Relaxed structures: Fm-3m Al(110) on Cmc21 SrBi2Ta2O9(100)

8 cells of Al(110) on 3 of SrBi2Ta2O9(100), with [001] along [01-1]; the film is strained by +4.2% and −1.8% in the plane and −0.4% along its normal. The learned potential PET-MAD placed the film on the substrate, for up to three pairs of terminations. DFT then relaxed up to 6 Å on each side of the interface, with the rest of the substrate held and the rest of the film rigid, and the same atoms of each slab alone.

The interface (Al72Bi24O108Sr12Ta24), relaxed in r2SCAN+rVV10:
240
Lattice="5.518 5.5331 0 -11.036 5.5331 0 0 0 51.2" pbc="T T F"
O -6.881 5.213 6.818
O -1.363 5.213 6.818
O 4.155 5.213 6.818
O -9.643 5.875 6.819
O -4.125 5.875 6.819
O 1.394 5.875 6.819
Bi -0.221 0.95 7.928
Bi -8.499 4.596 7.916
Bi -2.981 4.596 7.916
Bi 2.537 4.596 7.916
Bi -5.739 6.483 7.928
Bi -0.221 6.483 7.928
O -5.403 4.758 9.229
O 0.115 4.758 9.229
O -8.164 6.312 9.229
O -2.646 6.312 9.229
O 2.872 6.312 9.229
O -5.403 10.291 9.229
Ta -2.684 1.353 11.03
O -1.224 2.709 10.968
O -3.985 2.82 10.974
O 1.533 2.82 10.974
Ta -5.444 4.178 11.029
Ta 0.074 4.178 11.029
Ta -8.202 6.886 11.03
Ta -2.684 6.886 11.03
O -6.742 8.242 10.968
O -1.224 8.242 10.968
O -3.985 8.353 10.974
Ta -5.444 9.712 11.029
O -6.831 5.49 11.49
O -1.313 5.49 11.49
O 4.205 5.49 11.49
O -9.591 5.575 11.489
O -4.073 5.575 11.489
O 1.445 5.575 11.489
Sr 0.034 1.392 13.106
O -2.627 1.611 13.106
O -5.386 3.922 13.106
O 0.132 3.922 13.106
Sr -8.243 4.141 13.106
Sr -2.725 4.141 13.106
Sr 2.792 4.141 13.106
Sr -5.484 6.925 13.106
Sr 0.034 6.925 13.106
O -8.145 7.144 13.106
O -2.627 7.144 13.106
O -5.386 9.455 13.106
O -6.867 5.449 14.819
O -1.349 5.449 14.819
O 4.169 5.449 14.819
O -9.626 5.617 14.819
O -4.108 5.617 14.819
O 1.41 5.617 14.819
Ta -2.686 1.373 15.208
O -1.154 2.648 15.207
O -3.913 2.885 15.207
O 1.605 2.885 15.207
Ta -5.444 4.16 15.208
Ta 0.074 4.16 15.208
Ta -8.204 6.906 15.208
Ta -2.686 6.906 15.208
O -6.672 8.182 15.207
O -1.154 8.182 15.207
O -3.913 8.418 15.207
Ta -5.445 9.693 15.208
O -5.366 4.501 17.056
O 0.152 4.501 17.056
O -8.125 6.566 17.056
O -2.607 6.566 17.056
O 2.911 6.566 17.056
O -5.366 10.034 17.056
Bi -0.213 1.216 18.051
Bi -8.49 4.317 18.051
Bi -2.972 4.317 18.051
Bi 2.546 4.317 18.051
Bi -5.731 6.749 18.051
Bi -0.213 6.749 18.051
O -1.463 2.712 19.262
O -4.222 2.821 19.262
O 1.296 2.821 19.262
O -6.981 5.479 19.327
O -1.463 5.479 19.327
O 4.055 5.479 19.327
O -9.74 5.588 19.327
O -4.222 5.588 19.327
O 1.296 5.588 19.327
O -6.981 8.245 19.262
O -1.463 8.245 19.262
O -4.222 8.354 19.262
Bi -2.972 1.55 20.539
Bi -5.731 3.983 20.539
Bi -0.213 3.983 20.539
Bi -8.49 7.083 20.539
Bi -2.972 7.083 20.539
Bi -5.731 9.516 20.539
O 0.152 1.734 21.533
O -2.607 3.799 21.533
O 2.911 3.799 21.533
O -5.366 7.267 21.533
O 0.152 7.267 21.533
O -2.607 9.332 21.533
Ta 0.074 1.393 23.382
Ta -8.204 4.14 23.382
Ta -2.685 4.14 23.382
Ta 2.833 4.14 23.382
O -6.672 5.415 23.382
O -1.154 5.415 23.382
O 4.364 5.415 23.382
O -9.431 5.651 23.382
O -3.913 5.651 23.382
O 1.605 5.651 23.382
Ta -5.444 6.926 23.382
Ta 0.073 6.926 23.382
O -1.349 2.682 23.771
O -4.108 2.851 23.771
O 1.41 2.851 23.771
O -6.867 8.215 23.771
O -1.349 8.215 23.771
O -4.108 8.384 23.771
O 0.132 1.156 25.483
Sr -2.725 1.375 25.483
Sr -5.484 4.158 25.483
Sr 0.034 4.158 25.483
O -8.145 4.378 25.483
O -2.627 4.378 25.483
O 2.891 4.378 25.483
O -5.386 6.689 25.483
O 0.132 6.689 25.483
Sr -8.243 6.908 25.483
Sr -2.725 6.908 25.483
Sr -5.484 9.691 25.483
O -4.066 8.355 27.129
O -1.33 2.697 27.197
O -4.104 2.814 27.232
O 1.415 2.805 27.182
O -6.875 8.249 27.214
O 1.569 5.609 27.293
O -1.299 8.238 27.311
Ta -2.703 4.108 27.536
O -1.204 5.444 27.514
O -9.495 5.586 27.512
Ta 0.09 1.334 27.555
Ta -8.157 4.125 27.614
Ta 2.796 4.132 27.568
O 4.324 5.423 27.619
O -6.721 5.488 27.605
O -3.976 5.598 27.552
Ta -5.42 6.947 27.559
Ta 0.097 6.861 27.605
O 0.142 1.736 29.428
O -2.507 3.904 29.419
O 2.387 4.201 29.41
O -5.34 7.52 29.375
O -2.896 9.45 29.449
O 0.455 6.697 29.452
Bi -0.086 3.731 30.109
Bi 2.402 6.453 30.433
Bi -4.907 9.308 30.384
Bi -2.875 5.783 30.665
Bi -7.962 7.013 30.865
Bi -5.768 5.11 31.607
O -6.741 8.677 31.684
O -4.106 2.473 31.847
O -1.333 2.747 31.811
O -3.738 8.066 31.839
O 1.083 3.44 31.954
Al -2.812 3.576 32.412
Al -2.385 9.015 32.649
Al 1.945 4.794 32.781
O -1.294 7.619 33.038
Al -0.057 2.551 33.077
Al -4.586 7.158 33.249
Al 0.497 7.383 33.231
Al -9.081 6.022 33.333
Al -6.65 9 33.425
Al -0.607 0.316 34.586
Al -4.669 4.486 34.627
Al -1.966 7.101 34.678
Al -2.604 2.322 34.81
Al 2.198 3.011 34.841
Al 0.114 5.103 34.764
Al -6.785 6.525 34.759
Al -4.115 9.33 34.769
Al -7.098 4.059 36.025
Al -0.234 2.694 36.088
Al -2.299 4.774 36.071
Al 2.52 5.482 36.106
Al -9.217 6.146 36.142
Al -4.358 6.802 36.088
Al 0.453 7.574 36.071
Al -6.467 8.946 36.198
Al -0.58 0.299 37.52
Al -2.669 2.37 37.546
Al -4.706 4.417 37.515
Al 0.12 5.118 37.532
Al -6.803 6.502 37.536
Al -1.951 7.208 37.514
Al -4.006 9.256 37.528
Al 2.157 3.05 37.584
Al -0.24 2.694 38.938
Al -7.138 4.078 38.938
Al -2.309 4.769 38.938
Al 2.519 5.461 38.938
Al -9.207 6.152 38.938
Al -4.379 6.844 38.938
Al 0.45 7.536 38.938
Al -6.448 8.919 38.938
Al -2.654 2.345 40.358
Al 2.175 3.036 40.358
Al -4.723 4.42 40.358
Al 0.105 5.111 40.358
Al 4.934 5.803 40.358
Al -6.792 6.495 40.358
Al -1.964 7.186 40.358
Al -4.033 9.261 40.358
Al -0.237 2.689 41.726
Al -7.135 4.072 41.726
Al -2.307 4.763 41.726
Al 2.522 5.455 41.726
Al -9.204 6.147 41.726
Al -4.376 6.838 41.726
Al 0.452 7.53 41.726
Al -6.445 8.913 41.726
Al -2.652 2.34 43.185
Al 2.176 3.032 43.185
Al -4.721 4.415 43.185
Al 0.107 5.107 43.185
Al 4.935 5.798 43.185
Al -6.791 6.49 43.185
Al -1.962 7.182 43.185
Al -4.032 9.257 43.185
Al -0.237 2.684 44.487
Al -7.134 4.068 44.487
Al -2.306 4.759 44.487
Al 2.522 5.451 44.487
Al -9.203 6.143 44.487
Al -4.375 6.834 44.487
Al 0.453 7.526 44.487
Al -6.444 8.909 44.487

The strained slab of Fm-3m Al(110) alone (Al72), relaxed in r2SCAN+rVV10:
72
Lattice="5.518 5.5331 0 -11.036 5.5331 0 0 0 25.6" pbc="T T F"
Al -0.275 2.73 7.151
Al -7.172 4.113 7.151
Al -2.344 4.805 7.151
Al 2.485 5.497 7.151
Al -9.241 6.188 7.151
Al -4.413 6.88 7.151
Al 0.415 7.572 7.151
Al -6.482 8.955 7.151
Al -2.688 2.384 8.482
Al 2.14 3.076 8.482
Al -4.758 4.459 8.482
Al 0.071 5.151 8.482
Al 4.899 5.842 8.482
Al -6.827 6.534 8.482
Al -1.999 7.226 8.482
Al -4.068 9.301 8.483
Al -0.274 2.73 9.946
Al -7.172 4.113 9.946
Al -2.343 4.805 9.946
Al 2.485 5.496 9.946
Al -9.241 6.188 9.946
Al -4.413 6.88 9.946
Al 0.416 7.571 9.946
Al -6.482 8.954 9.946
Al -2.688 2.384 11.351
Al 2.14 3.076 11.351
Al -4.757 4.459 11.351
Al 0.071 5.151 11.351
Al 4.899 5.842 11.351
Al -6.827 6.534 11.351
Al -1.998 7.225 11.351
Al -4.068 9.3 11.351
Al -0.274 2.73 12.796
Al -7.172 4.113 12.796
Al -2.343 4.805 12.796
Al 2.485 5.496 12.796
Al -9.241 6.188 12.796
Al -4.413 6.88 12.796
Al 0.416 7.571 12.796
Al -6.482 8.954 12.796
Al -2.688 2.38 14.216
Al 2.14 3.072 14.216
Al -4.757 4.455 14.216
Al 0.071 5.147 14.216
Al 4.9 5.838 14.216
Al -6.826 6.53 14.216
Al -1.998 7.222 14.216
Al -4.067 9.296 14.216
Al -0.272 2.724 15.584
Al -7.169 4.107 15.584
Al -2.341 4.799 15.584
Al 2.487 5.49 15.584
Al -9.238 6.182 15.584
Al -4.41 6.874 15.584
Al 0.418 7.565 15.584
Al -6.479 8.949 15.584
Al -2.686 2.376 17.042
Al 2.142 3.067 17.042
Al -4.755 4.45 17.042
Al 0.073 5.142 17.042
Al 4.901 5.834 17.042
Al -6.825 6.526 17.042
Al -1.996 7.217 17.042
Al -4.066 9.292 17.042
Al -0.271 2.72 18.344
Al -7.168 4.103 18.344
Al -2.34 4.795 18.344
Al 2.488 5.486 18.344
Al -9.237 6.178 18.344
Al -4.409 6.87 18.344
Al 0.419 7.561 18.344
Al -6.478 8.945 18.344
